Relaxed structures from a DFT study of an adlayer of CH3O on N/Ti-terminated TiN(100)

They can include metastable forms and reference structures, such as a clean host or a free molecule. Learned potentials proposed many of the starting structures, and made any amorphous part.

A slab (C9H27N48O9Ti48), relaxed in rev-vdW-DF2 with the first 48 atoms held:
141
Lattice="10.7848 0 0 -4.148 9.9552 0 0 0 25" pbc="T T F"
N 0.01 0 6
Ti 2.084 0.415 6
N 4.158 0.83 6
Ti 6.232 1.244 6
N 8.306 1.659 6
Ti -0.405 2.074 6
N 1.669 2.489 6
Ti 3.743 2.904 6
N 5.817 3.318 6
Ti 7.891 3.733 6
N -0.82 4.148 6
Ti 1.254 4.563 6
N 3.328 4.978 6
Ti 5.402 5.392 6
N 7.476 5.807 6
Ti -1.234 6.222 6
N 0.84 6.637 6
Ti 2.914 7.052 6
N 4.988 7.466 6
Ti 7.062 7.881 6
N -1.649 8.296 6
Ti 0.425 8.711 6
N 2.499 9.126 6
Ti 4.573 9.54 6
Ti 0.01 0 8.115
N 2.084 0.415 8.115
Ti 4.158 0.83 8.115
N 6.232 1.244 8.115
Ti 8.306 1.659 8.115
N -0.405 2.074 8.115
Ti 1.669 2.489 8.115
N 3.743 2.904 8.115
Ti 5.817 3.318 8.115
N 7.891 3.733 8.115
Ti -0.82 4.148 8.115
N 1.254 4.563 8.115
Ti 3.328 4.978 8.115
N 5.402 5.392 8.115
Ti 7.476 5.807 8.115
N -1.234 6.222 8.115
Ti 0.84 6.637 8.115
N 2.914 7.052 8.115
Ti 4.988 7.466 8.115
N 7.062 7.881 8.115
Ti -1.649 8.296 8.115
N 0.425 8.711 8.115
Ti 2.499 9.126 8.115
N 4.573 9.54 8.115
Ti 2.081 0.419 10.23
Ti 6.241 1.206 10.214
Ti -0.4 2.073 10.23
Ti 3.706 2.892 10.21
N 5.818 3.312 10.248
Ti 7.93 3.733 10.208
Ti 1.258 4.524 10.21
Ti 5.406 5.396 10.2
Ti -1.273 6.216 10.214
N 0.833 6.635 10.248
Ti 2.915 7.056 10.2
N 4.994 7.476 10.242
Ti 7.097 7.888 10.215
Ti 0.41 8.747 10.208
Ti 4.566 9.576 10.215
N 0.01 0 10.271
N 4.157 0.834 10.271
N 8.307 1.663 10.272
N 1.665 2.482 10.282
N -0.815 4.148 10.271
N 3.327 4.976 10.26
N 7.473 5.805 10.269
N -1.646 8.298 10.272
N 2.498 9.122 10.268
Ti 5.815 3.328 12.194
Ti 0.85 6.639 12.194
Ti 4.982 7.457 12.195
N 2.084 0.411 12.292
N 6.234 1.255 12.282
N -0.408 2.072 12.292
N 3.761 2.92 12.283
N 7.876 3.733 12.292
N 1.262 4.586 12.283
N 5.397 5.391 12.289
N -1.225 6.228 12.282
N 2.915 7.047 12.289
N 7.049 7.869 12.282
N 0.43 8.697 12.292
N 4.566 9.524 12.282
Ti 0.015 0.007 12.525
Ti 4.157 0.821 12.521
Ti -0.828 4.144 12.52
Ti 8.295 1.663 12.575
Ti 1.673 2.495 12.566
Ti 3.334 4.987 12.561
Ti 7.464 5.807 12.563
Ti -1.641 8.287 12.575
Ti 2.503 9.114 12.562
O 4.281 1.007 14.346
O 1.673 2.493 14.343
O -0.707 4.325 14.346
O 6.515 9.758 14.35
O 8.297 1.712 14.364
O 3.389 5.071 14.38
O 7.384 5.753 14.366
O -1.599 8.308 14.364
O 2.483 9.021 14.366
H 6.272 7.762 14.822
H 4.763 8.774 14.83
H 5.979 2.054 14.881
H 4.432 2.997 14.876
H 1.071 5.228 14.881
H -0.395 6.29 14.902
C 4.893 2.015 15.1
C -0.012 5.271 15.109
C 5.846 8.756 15.065
H 4.342 6.535 15.487
C 3.745 5.614 15.611
C 8.624 1.806 15.712
C 1.633 2.412 15.725
H 6.7 4.302 15.662
C 7.288 5.239 15.652
H 1.42 7.822 15.665
C -1.649 8.637 15.714
C 2.043 8.737 15.652
H 9.527 1.21 15.921
H -2.517 9.288 15.91
H 8.831 2.857 15.975
H -0.734 9.181 16.004
H 1.436 9.569 16.044
H 2.112 1.478 16.065
H 0.586 2.427 16.076
H 8.291 5.016 16.053
H 4.771 1.822 16.184
H 2.169 3.268 16.173
H 4.343 4.892 16.197
H -0.139 5.07 16.191
H 2.843 5.867 16.2
H 5.958 8.912 16.156
H 7.79 1.43 16.334
H 6.794 5.967 16.324
H -1.738 7.721 16.328
H 2.905 8.58 16.328

A slab (C10H30N48O10Ti48), relaxed in rev-vdW-DF2 with the first 48 atoms held:
146
Lattice="10.7848 0 0 -4.148 9.9552 0 0 0 25" pbc="T T F"
N 0.01 0 6
Ti 2.084 0.415 6
N 4.158 0.83 6
Ti 6.232 1.244 6
N 8.306 1.659 6
Ti -0.405 2.074 6
N 1.669 2.489 6
Ti 3.743 2.904 6
N 5.817 3.318 6
Ti 7.891 3.733 6
N -0.82 4.148 6
Ti 1.254 4.563 6
N 3.328 4.978 6
Ti 5.402 5.392 6
N 7.476 5.807 6
Ti -1.234 6.222 6
N 0.84 6.637 6
Ti 2.914 7.052 6
N 4.988 7.466 6
Ti 7.062 7.881 6
N -1.649 8.296 6
Ti 0.425 8.711 6
N 2.499 9.126 6
Ti 4.573 9.54 6
Ti 0.01 0 8.115
N 2.084 0.415 8.115
Ti 4.158 0.83 8.115
N 6.232 1.244 8.115
Ti 8.306 1.659 8.115
N -0.405 2.074 8.115
Ti 1.669 2.489 8.115
N 3.743 2.904 8.115
Ti 5.817 3.318 8.115
N 7.891 3.733 8.115
Ti -0.82 4.148 8.115
N 1.254 4.563 8.115
Ti 3.328 4.978 8.115
N 5.402 5.392 8.115
Ti 7.476 5.807 8.115
N -1.234 6.222 8.115
Ti 0.84 6.637 8.115
N 2.914 7.052 8.115
Ti 4.988 7.466 8.115
N 7.062 7.881 8.115
Ti -1.649 8.296 8.115
N 0.425 8.711 8.115
Ti 2.499 9.126 8.115
N 4.573 9.54 8.115
N 0.008 0.006 10.241
Ti 2.132 0.428 10.206
Ti 6.214 1.249 10.235
Ti -0.406 2.109 10.21
Ti 3.743 2.904 10.237
Ti 7.893 3.699 10.21
Ti 1.272 4.558 10.235
Ti 5.355 5.379 10.206
N 7.478 5.801 10.242
Ti -1.182 6.223 10.204
Ti 2.898 7.046 10.233
Ti 7.062 7.881 10.188
Ti 0.44 8.717 10.233
Ti 4.52 9.54 10.204
N 4.164 0.831 10.279
N 8.303 1.656 10.268
N 1.67 2.49 10.269
N 5.816 3.318 10.269
N -0.817 4.151 10.268
N 3.322 4.976 10.279
N 0.846 6.637 10.28
N 4.98 7.467 10.257
N -1.642 8.296 10.257
N 2.492 9.126 10.28
Ti 7.472 5.817 12.184
N 7.062 7.881 12.242
Ti -4.134 9.946 12.184
N 2.066 0.412 12.27
N 6.235 1.249 12.29
N -0.403 2.057 12.28
N 3.743 2.904 12.285
N 7.889 3.751 12.28
N 1.251 4.559 12.29
N 5.42 5.396 12.27
N -1.255 6.228 12.284
N 2.916 7.052 12.291
N 0.422 8.711 12.29
N 4.593 9.534 12.285
Ti 8.301 1.656 12.527
Ti -0.815 4.152 12.528
Ti 4.986 7.48 12.484
Ti -1.648 8.283 12.483
Ti 4.157 0.835 12.584
Ti 1.662 2.48 12.556
Ti 5.824 3.328 12.557
Ti 3.33 4.973 12.583
Ti 0.84 6.64 12.587
Ti 2.498 9.122 12.587
O 8.424 1.599 14.344
O -0.938 4.208 14.345
O 5.253 7.395 14.316
O -1.913 8.372 14.316
O 4.141 0.783 14.374
O 1.643 2.476 14.351
O 5.844 3.333 14.352
O 3.345 5.026 14.374
O 0.752 6.665 14.374
O 2.583 9.099 14.375
H 7.203 6.781 14.637
H 6.921 8.991 14.627
H 1.556 0.287 14.858
H 5.935 5.525 14.859
H -0.451 1.885 15.023
H 7.944 3.906 15.035
C 6.171 6.59 15.001
C -2.833 9.178 14.997
C 9.412 1.362 15.305
C 8.862 4.439 15.31
H 9.615 0.281 15.39
H -2.135 5.519 15.395
H 3.417 6.654 15.611
H -0.101 9.122 15.627
C 4.156 0.257 15.665
C 1.694 2.789 15.7
C 5.786 3.028 15.703
C 3.322 5.563 15.66
C 0.29 6.643 15.683
H -0.724 7.074 15.734
H 4.053 8.691 15.74
C 3.042 9.127 15.685
H 6.436 2.163 15.922
H 1.04 3.652 15.913
H 4.752 2.791 15.999
H 2.726 3.033 15.998
H 7.227 0.209 16.055
H 0.257 5.608 16.061
H 6.169 6.824 16.084
H -2.838 8.941 16.079
H 5.096 0.508 16.173
H 2.385 5.305 16.17
H 3.327 0.677 16.259
H 9.079 1.721 16.297
H 1.348 1.935 16.314
H 6.135 3.884 16.313
H -1.581 4.086 16.302
H 4.156 5.16 16.259
H 0.958 7.226 16.339
H 2.37 8.55 16.343

A slab (C10H30N48O10Ti48), relaxed in rev-vdW-DF2 with the first 48 atoms held:
146
Lattice="10.7848 0 0 -4.148 9.9552 0 0 0 25" pbc="T T F"
N 0.01 0 6
Ti 2.084 0.415 6
N 4.158 0.83 6
Ti 6.232 1.244 6
N 8.306 1.659 6
Ti -0.405 2.074 6
N 1.669 2.489 6
Ti 3.743 2.904 6
N 5.817 3.318 6
Ti 7.891 3.733 6
N -0.82 4.148 6
Ti 1.254 4.563 6
N 3.328 4.978 6
Ti 5.402 5.392 6
N 7.476 5.807 6
Ti -1.234 6.222 6
N 0.84 6.637 6
Ti 2.914 7.052 6
N 4.988 7.466 6
Ti 7.062 7.881 6
N -1.649 8.296 6
Ti 0.425 8.711 6
N 2.499 9.126 6
Ti 4.573 9.54 6
Ti 0.01 0 8.115
N 2.084 0.415 8.115
Ti 4.158 0.83 8.115
N 6.232 1.244 8.115
Ti 8.306 1.659 8.115
N -0.405 2.074 8.115
Ti 1.669 2.489 8.115
N 3.743 2.904 8.115
Ti 5.817 3.318 8.115
N 7.891 3.733 8.115
Ti -0.82 4.148 8.115
N 1.254 4.563 8.115
Ti 3.328 4.978 8.115
N 5.402 5.392 8.115
Ti 7.476 5.807 8.115
N -1.234 6.222 8.115
Ti 0.84 6.637 8.115
N 2.914 7.052 8.115
Ti 4.988 7.466 8.115
N 7.062 7.881 8.115
Ti -1.649 8.296 8.115
N 0.425 8.711 8.115
Ti 2.499 9.126 8.115
N 4.573 9.54 8.115
Ti 2.096 0.419 10.23
Ti 6.19 1.233 10.205
Ti -0.362 2.085 10.204
Ti 3.731 2.895 10.23
Ti 7.885 3.777 10.204
Ti 1.26 4.522 10.203
Ti 5.401 5.405 10.23
Ti -1.274 6.212 10.203
N 0.84 6.638 10.25
Ti 2.952 7.066 10.205
Ti 7.058 7.867 10.229
Ti 0.423 8.752 10.205
Ti 4.578 9.497 10.205
N 4.152 0.834 10.283
N 8.306 1.66 10.251
N 1.676 2.482 10.282
N 5.812 3.322 10.265
N -0.82 4.147 10.253
N 3.33 4.977 10.264
N 7.468 5.811 10.282
N 4.994 7.463 10.283
N -1.651 8.297 10.264
N 2.5 9.127 10.254
N -4.133 9.952 10.265
Ti 8.308 1.661 12.186
Ti 0.842 6.64 12.186
N 2.087 0.41 12.291
N 6.254 1.243 12.278
N -0.426 2.08 12.276
N 3.74 2.905 12.288
N 7.905 3.716 12.276
N 1.251 4.581 12.268
N 5.397 5.394 12.291
N -1.216 6.226 12.268
N 2.892 7.054 12.279
N 7.063 7.879 12.287
N 0.435 8.692 12.279
N 4.563 9.56 12.277
Ti 5.802 3.329 12.496
Ti -0.824 4.141 12.489
Ti 3.31 4.983 12.539
Ti -1.638 8.281 12.538
Ti 2.508 9.14 12.504
Ti -4.122 9.945 12.495
Ti 4.156 0.824 12.59
Ti 1.671 2.492 12.59
Ti 7.478 5.81 12.59
Ti 4.983 7.462 12.59
O 10.642 0.132 14.316
O 5.996 3.23 14.317
O -0.714 4.307 14.326
O 3.307 4.982 14.335
O -1.637 8.276 14.335
O 2.455 9.062 14.342
O 4.18 0.837 14.381
O 1.627 2.511 14.378
O 7.513 5.777 14.377
O 4.985 7.49 14.381
H 8.661 0.349 14.834
H 6.961 1.489 14.842
H 9.647 1.867 14.787
H 7.98 2.985 14.794
H 1.033 5.291 14.815
H -0.478 6.298 14.816
C 9.649 0.794 15.044
C 6.989 2.573 15.049
H 2.248 7.127 15.02
H 0.747 8.129 15.018
C -0.047 5.308 15.051
C 1.837 8.138 15.195
C 3.821 4.885 15.618
H 4.885 5.148 15.613
C -1.926 8.721 15.616
H -2.085 9.805 15.605
C 4.425 1.123 15.72
C 1.321 2.495 15.733
C 7.616 5.496 15.734
C 5.152 7.825 15.72
H 4.628 2.196 15.841
H 6.063 8.426 15.844
H 0.335 2.951 15.91
H 8.415 4.762 15.914
H 3.736 3.854 15.993
H -2.848 8.253 15.99
H 5.301 0.558 16.078
H 9.832 0.711 16.133
H 1.288 1.459 16.109
H 6.838 2.712 16.137
H -0.156 5.144 16.141
H 6.671 5.071 16.111
H 4.292 8.416 16.077
H 3.56 0.856 16.346
H 2.073 3.051 16.313
H 3.274 5.556 16.308
H 7.841 6.407 16.308
H 5.237 6.925 16.346
H 2.014 8.405 16.255
H -1.098 8.472 16.308

A slab (C10H30N48O10Ti48), relaxed in rev-vdW-DF2 with the first 48 atoms held:
146
Lattice="10.7848 0 0 -4.148 9.9552 0 0 0 25" pbc="T T F"
N 0.01 0 6
Ti 2.084 0.415 6
N 4.158 0.83 6
Ti 6.232 1.244 6
N 8.306 1.659 6
Ti -0.405 2.074 6
N 1.669 2.489 6
Ti 3.743 2.904 6
N 5.817 3.318 6
Ti 7.891 3.733 6
N -0.82 4.148 6
Ti 1.254 4.563 6
N 3.328 4.978 6
Ti 5.402 5.392 6
N 7.476 5.807 6
Ti -1.234 6.222 6
N 0.84 6.637 6
Ti 2.914 7.052 6
N 4.988 7.466 6
Ti 7.062 7.881 6
N -1.649 8.296 6
Ti 0.425 8.711 6
N 2.499 9.126 6
Ti 4.573 9.54 6
Ti 0.01 0 8.115
N 2.084 0.415 8.115
Ti 4.158 0.83 8.115
N 6.232 1.244 8.115
Ti 8.306 1.659 8.115
N -0.405 2.074 8.115
Ti 1.669 2.489 8.115
N 3.743 2.904 8.115
Ti 5.817 3.318 8.115
N 7.891 3.733 8.115
Ti -0.82 4.148 8.115
N 1.254 4.563 8.115
Ti 3.328 4.978 8.115
N 5.402 5.392 8.115
Ti 7.476 5.807 8.115
N -1.234 6.222 8.115
Ti 0.84 6.637 8.115
N 2.914 7.052 8.115
Ti 4.988 7.466 8.115
N 7.062 7.881 8.115
Ti -1.649 8.296 8.115
N 0.425 8.711 8.115
Ti 2.499 9.126 8.115
N 4.573 9.54 8.115
Ti 2.087 0.457 10.199
Ti 6.193 1.235 10.203
N 8.307 1.658 10.249
Ti -0.368 2.099 10.205
Ti 3.738 2.911 10.228
Ti 7.877 3.774 10.204
Ti 1.257 4.561 10.236
Ti 5.388 5.396 10.235
Ti -1.221 6.174 10.206
Ti 2.917 7.051 10.242
Ti 7.021 7.857 10.202
N -1.648 8.294 10.249
Ti 0.477 8.713 10.206
Ti 4.565 9.492 10.207
N 0.008 -0.001 10.252
N 4.154 0.83 10.261
N 1.674 2.497 10.28
N 5.814 3.32 10.266
N -0.818 4.145 10.271
N 3.326 4.979 10.278
N 7.471 5.81 10.266
N 0.843 6.634 10.268
N 4.981 7.458 10.286
N 2.504 9.123 10.272
Ti 8.312 1.658 12.184
Ti -1.645 8.293 12.182
N 2.081 0.389 12.267
N 6.247 1.239 12.27
N -0.421 2.079 12.27
N 3.754 2.897 12.283
N 7.895 3.719 12.277
N 1.25 4.563 12.287
N 5.401 5.388 12.292
N -1.239 6.24 12.276
N 2.91 7.061 12.3
N 7.081 7.895 12.283
N 0.411 8.706 12.271
N 4.568 9.557 12.277
Ti 4.156 0.836 12.488
Ti 5.828 3.3 12.546
Ti 7.461 5.799 12.501
Ti 0.83 6.642 12.548
Ti -4.118 9.94 12.469
Ti 1.661 2.491 12.562
Ti -0.833 4.15 12.576
Ti 3.329 4.972 12.577
Ti 4.981 7.475 12.596
Ti 2.503 9.142 12.593
O 10.706 0.128 14.316
O 4.021 0.671 14.307
O 1.688 2.479 14.349
O 6.002 3.204 14.333
O 7.526 5.963 14.331
O 0.81 6.662 14.35
O -0.876 4.158 14.369
O 3.414 4.941 14.371
O 5.009 7.535 14.383
O 2.512 9.259 14.395
H 8.79 0.801 14.684
H -0.683 2.03 14.805
H -0.361 8.65 14.819
H -1.586 7.001 14.928
H -3.125 7.941 14.904
H -1.852 9.677 14.916
C 9.841 0.983 15.003
C -2.673 6.957 15.12
C -0.759 9.646 15.079
H 7.631 2.538 15.393
H 5.162 5.248 15.386
C 6.757 3.204 15.5
H 5.85 0.79 15.55
C 4.144 4.879 15.557
C 1.36 6.639 15.625
H 2.34 7.137 15.618
C 2.331 9.851 15.649
C 2.043 2.416 15.688
H 7.118 4.223 15.71
C 5.122 7.804 15.743
H 3.09 2.091 15.785
C -0.849 4.282 15.754
H 4.203 3.842 15.915
H 5.717 8.713 15.904
H 1.496 5.602 15.966
H 7.449 0.172 16.094
H 9.88 0.8 16.095
H 0.137 4.001 16.146
H -1.062 5.315 16.061
H 1.393 1.701 16.226
H 1.947 3.408 16.161
H 9.189 3.622 16.224
H 7.96 6.743 16.197
H 4.125 7.936 16.194
H -0.574 9.816 16.158
H 3.658 5.491 16.336
H 5.626 6.974 16.264
H 0.691 7.157 16.34
H 1.835 9.147 16.338
H 6.153 2.844 16.354

A slab (C10H30N48O10Ti48), relaxed in rev-vdW-DF2 with the first 48 atoms held:
146
Lattice="10.7848 0 0 -4.148 9.9552 0 0 0 25" pbc="T T F"
N 0.01 0 6
Ti 2.084 0.415 6
N 4.158 0.83 6
Ti 6.232 1.244 6
N 8.306 1.659 6
Ti -0.405 2.074 6
N 1.669 2.489 6
Ti 3.743 2.904 6
N 5.817 3.318 6
Ti 7.891 3.733 6
N -0.82 4.148 6
Ti 1.254 4.563 6
N 3.328 4.978 6
Ti 5.402 5.392 6
N 7.476 5.807 6
Ti -1.234 6.222 6
N 0.84 6.637 6
Ti 2.914 7.052 6
N 4.988 7.466 6
Ti 7.062 7.881 6
N -1.649 8.296 6
Ti 0.425 8.711 6
N 2.499 9.126 6
Ti 4.573 9.54 6
Ti 0.01 0 8.115
N 2.084 0.415 8.115
Ti 4.158 0.83 8.115
N 6.232 1.244 8.115
Ti 8.306 1.659 8.115
N -0.405 2.074 8.115
Ti 1.669 2.489 8.115
N 3.743 2.904 8.115
Ti 5.817 3.318 8.115
N 7.891 3.733 8.115
Ti -0.82 4.148 8.115
N 1.254 4.563 8.115
Ti 3.328 4.978 8.115
N 5.402 5.392 8.115
Ti 7.476 5.807 8.115
N -1.234 6.222 8.115
Ti 0.84 6.637 8.115
N 2.914 7.052 8.115
Ti 4.988 7.466 8.115
N 7.062 7.881 8.115
Ti -1.649 8.296 8.115
N 0.425 8.711 8.115
Ti 2.499 9.126 8.115
N 4.573 9.54 8.115
Ti 2.092 0.463 10.201
Ti 6.189 1.242 10.205
N 8.308 1.66 10.248
Ti -0.363 2.102 10.207
Ti 3.737 2.915 10.235
Ti 7.884 3.775 10.204
Ti 1.256 4.561 10.242
Ti 5.395 5.394 10.229
Ti -1.219 6.174 10.207
Ti 2.917 7.051 10.235
Ti 7.026 7.861 10.198
Ti 0.475 8.717 10.206
Ti 4.562 9.497 10.203
N 0.011 0.002 10.251
N 4.155 0.834 10.267
N 1.676 2.499 10.286
N 5.815 3.321 10.268
N -0.815 4.145 10.272
N 3.327 4.98 10.277
N 7.475 5.811 10.262
N 0.843 6.635 10.267
N 4.983 7.459 10.279
N -1.646 8.296 10.25
N 2.503 9.126 10.271
Ti 8.31 1.654 12.184
Ti -1.645 8.294 12.184
N 2.081 0.394 12.281
N 6.248 1.246 12.277
N -0.419 2.075 12.272
N 3.749 2.906 12.296
N 7.901 3.723 12.271
N 1.244 4.563 12.299
N 5.412 5.386 12.281
N -1.24 6.238 12.277
N 2.91 7.057 12.285
N 7.086 7.896 12.27
N 0.41 8.708 12.277
N 4.561 9.555 12.263
Ti 4.162 0.846 12.504
Ti 7.466 5.81 12.503
Ti 0.83 6.645 12.545
Ti -4.114 9.945 12.46
Ti 1.66 2.493 12.596
Ti 5.842 3.312 12.553
Ti -0.834 4.14 12.588
Ti 3.336 4.984 12.57
Ti 4.983 7.478 12.557
Ti 2.495 9.136 12.583
O 10.631 0.058 14.306
O 4.031 0.703 14.337
O 6.002 3.185 14.339
O 7.521 5.988 14.323
O 0.799 6.644 14.349
O 4.994 7.488 14.338
O 1.623 2.44 14.384
O -0.936 4.085 14.392
O 3.394 4.934 14.364
O 2.48 9.177 14.38
H 9.361 1.655 14.616
H 8.624 0.013 14.739
H -1.862 9.664 14.812
H -1.567 6.98 14.932
H -0.341 8.685 14.892
C 9.523 0.608 14.954
H -3.106 7.931 14.991
C -2.65 6.936 15.148
C -0.79 9.678 15.078
H 3.814 3.226 15.401
H 7.162 1.91 15.462
C 6.279 2.565 15.549
H 8.173 4.272 15.55
H 0.952 4.992 15.544
C -1.545 4.037 15.649
C 3.756 4.31 15.555
C 1.033 6.087 15.599
C 1.467 2.183 15.741
C 5.048 7.305 15.708
C 2.288 9.23 15.757
H 0.902 1.253 15.89
H 5.419 1.949 15.857
H 4.738 4.673 15.892
H 2.046 6.339 15.948
H 5.661 0.01 16.007
H 5.706 6.455 15.951
H 9.679 0.646 16.05
H 9.359 3.04 16.105
H 4.041 7.096 16.109
H 1.975 8.252 16.145
H 2.448 2.066 16.23
H 0.937 3.018 16.232
H -2.775 6.667 16.214
H 5.447 8.209 16.204
H -0.72 9.885 16.164
H 6.476 3.316 16.336
H 3.014 4.524 16.345
H -1.085 4.773 16.329
H 0.301 6.477 16.333
H 3.22 9.521 16.273

A slab (C11H33N48O11Ti48), relaxed in rev-vdW-DF2 with the first 48 atoms held:
151
Lattice="10.7848 0 0 -4.148 9.9552 0 0 0 25" pbc="T T F"
N 0.01 0 6
Ti 2.084 0.415 6
N 4.158 0.83 6
Ti 6.232 1.244 6
N 8.306 1.659 6
Ti -0.405 2.074 6
N 1.669 2.489 6
Ti 3.743 2.904 6
N 5.817 3.318 6
Ti 7.891 3.733 6
N -0.82 4.148 6
Ti 1.254 4.563 6
N 3.328 4.978 6
Ti 5.402 5.392 6
N 7.476 5.807 6
Ti -1.234 6.222 6
N 0.84 6.637 6
Ti 2.914 7.052 6
N 4.988 7.466 6
Ti 7.062 7.881 6
N -1.649 8.296 6
Ti 0.425 8.711 6
N 2.499 9.126 6
Ti 4.573 9.54 6
Ti 0.01 0 8.115
N 2.084 0.415 8.115
Ti 4.158 0.83 8.115
N 6.232 1.244 8.115
Ti 8.306 1.659 8.115
N -0.405 2.074 8.115
Ti 1.669 2.489 8.115
N 3.743 2.904 8.115
Ti 5.817 3.318 8.115
N 7.891 3.733 8.115
Ti -0.82 4.148 8.115
N 1.254 4.563 8.115
Ti 3.328 4.978 8.115
N 5.402 5.392 8.115
Ti 7.476 5.807 8.115
N -1.234 6.222 8.115
Ti 0.84 6.637 8.115
N 2.914 7.052 8.115
Ti 4.988 7.466 8.115
N 7.062 7.881 8.115
Ti -1.649 8.296 8.115
N 0.425 8.711 8.115
Ti 2.499 9.126 8.115
N 4.573 9.54 8.115
Ti 2.137 0.43 10.2
Ti 6.213 1.241 10.223
Ti -0.41 2.127 10.199
Ti 3.745 2.909 10.229
Ti 7.882 3.753 10.222
Ti 1.26 4.565 10.235
Ti 5.396 5.398 10.238
Ti -1.224 6.202 10.226
Ti 2.923 7.043 10.243
Ti 7.059 7.827 10.206
Ti 0.451 8.705 10.228
Ti 4.525 9.514 10.205
N -4.137 9.954 10.243
N 4.165 0.829 10.273
N 8.302 1.66 10.251
N 1.672 2.492 10.26
N 5.817 3.319 10.268
N -0.82 4.153 10.273
N 3.329 4.978 10.274
N 7.478 5.802 10.274
N 0.844 6.635 10.276
N 4.986 7.462 10.272
N -1.644 8.292 10.255
N 2.496 9.121 10.276
Ti 0.01 0.001 12.173
N 2.069 0.421 12.247
N -0.397 2.06 12.247
N 6.23 1.242 12.278
N 3.743 2.902 12.27
N 7.89 3.735 12.272
N 1.247 4.562 12.282
N 5.404 5.402 12.286
N -1.235 6.22 12.279
N 2.925 7.051 12.306
N 7.054 7.896 12.263
N 0.432 8.711 12.276
N 4.592 9.534 12.259
Ti 8.29 1.676 12.447
Ti -1.626 8.286 12.446
Ti 1.664 2.482 12.517
Ti 5.821 3.312 12.549
Ti 4.156 0.833 12.587
Ti -0.82 4.145 12.585
Ti 3.335 4.966 12.555
Ti 7.471 5.808 12.576
Ti 0.836 6.634 12.576
Ti 5.002 7.477 12.61
Ti 2.506 9.122 12.579
O 8.489 1.58 14.27
O 1.635 2.469 14.323
O 5.837 3.303 14.33
O -1.78 8.466 14.275
O 4.101 0.838 14.377
O -0.877 4.094 14.383
O 3.309 4.974 14.354
O 7.475 5.861 14.371
O 0.736 6.705 14.361
O 5.065 7.57 14.423
O 2.543 9.194 14.383
H 1.456 0.316 14.632
H -0.292 1.346 14.649
H 7.028 8.818 14.61
H 5.353 9.794 14.567
C 9.52 0.889 14.896
C -2.771 9.208 14.908
H 2.975 6.728 15.329
H 6.404 0.993 15.408
C 3.063 5.658 15.537
C 1.61 2.943 15.625
H 8.323 3.677 15.616
C 2.538 9.904 15.586
C 3.837 0.694 15.735
C 5.649 3.616 15.661
C -1.372 3.789 15.652
H 1.04 3.878 15.67
C 7.868 6.242 15.652
H -1.83 6.324 15.701
C 0.443 7.06 15.669
H -0.426 7.731 15.68
H 5.78 4.697 15.815
C 5.1 7.717 15.808
H 7.443 7.209 15.924
H 9.409 0.897 15.998
H 2.819 1.008 15.973
H -0.94 2.859 16.034
H 2.631 3.131 15.99
H 4.631 3.344 15.982
H 2.131 5.319 16.001
H -2.689 9.134 16.011
H -0.205 9.597 16.036
H 1.302 7.566 16.137
H 5.818 8.493 16.117
H 3.53 9.892 16.055
H 4.114 8.002 16.201
H 4.532 1.298 16.338
H 1.131 2.205 16.3
H 6.378 3.073 16.295
H 3.873 5.478 16.261
H 0.219 6.161 16.273
H 5.395 6.775 16.292
H 1.837 9.44 16.296
H -1.1 4.581 16.369
H 7.53 5.506 16.4
